Relaxed structures from a DFT study of these cases:
- bulk tetragonal (P4mm) KNbO3; stress-free
- bulk rock-salt TiC; stress-free
- a shorted capacitor of tetragonal (P4mm) KNbO3 (001) between TiC(001) electrodes; 17 cation planes thick, ending in NbO2, rock-salt TiC strained to fit the film, abrupt single-domain model

They can include metastable forms, forms that only their symmetry keeps from distorting, and reference structures, such as a clean host or a free molecule. Many lattices were held, and may come from another functional. Learned potentials proposed many of the starting structures, and made any amorphous part.

A periodic stack of film and electrode (10 C, 8 K, 9 Nb, 26 O and 10 Ti atoms), relaxed in r2SCAN+rVV10 with its third lattice vector free:
63
Lattice="3.9696 0 0 0 3.9696 0 0 0 45.8462" pbc="T T T"
O 1.985 0 1.929
O 0 1.985 1.929
Nb 1.985 1.985 2.068
O 1.985 1.985 3.945
K 0 0 4.031
O 1.985 0 5.978
O 0 1.985 5.978
Nb 1.985 1.985 6.115
O 1.985 1.985 7.991
K 0 0 8.074
O 1.985 0 10.023
O 0 1.985 10.023
Nb 1.985 1.985 10.158
O 1.985 1.985 12.036
K 0 0 12.115
O 1.985 0 14.067
O 0 1.985 14.067
Nb 1.985 1.985 14.199
O 1.985 1.985 16.08
K 0 0 16.157
O 1.985 0 18.107
O 0 1.985 18.107
Nb 1.985 1.985 18.231
O 1.985 1.985 20.121
K 0 0 20.194
O 1.985 0 22.148
O 0 1.985 22.148
Nb 1.985 1.985 22.25
K 0 0 24.213
O 1.985 1.985 24.16
O 1.985 0 26.186
O 0 1.985 26.186
Nb 1.985 1.985 26.245
K 0 0 28.225
O 1.985 1.985 28.192
Nb 1.985 1.985 30.234
O 1.985 0 30.273
O 0 1.985 30.273
C 1.985 1.985 32.375
Ti 1.985 0 32.49
Ti 0 1.985 32.49
C 0 0 32.58
Ti 0 0 34.732
C 1.985 0 34.732
C 0 1.985 34.732
Ti 1.985 1.985 34.743
C 0 0 36.982
Ti 1.985 0 36.967
Ti 0 1.985 36.967
C 1.985 1.985 36.995
Ti 0 0 39.235
C 1.985 0 39.245
C 0 1.985 39.245
Ti 1.985 1.985 39.177
C 0 0 41.391
Ti 1.985 0 41.482
Ti 0 1.985 41.482
C 1.985 1.985 41.629
O 1.985 0 43.691
O 0 1.985 43.691
Nb 1.985 1.985 43.849
O 1.985 1.985 45.748
K 0 0 45.835
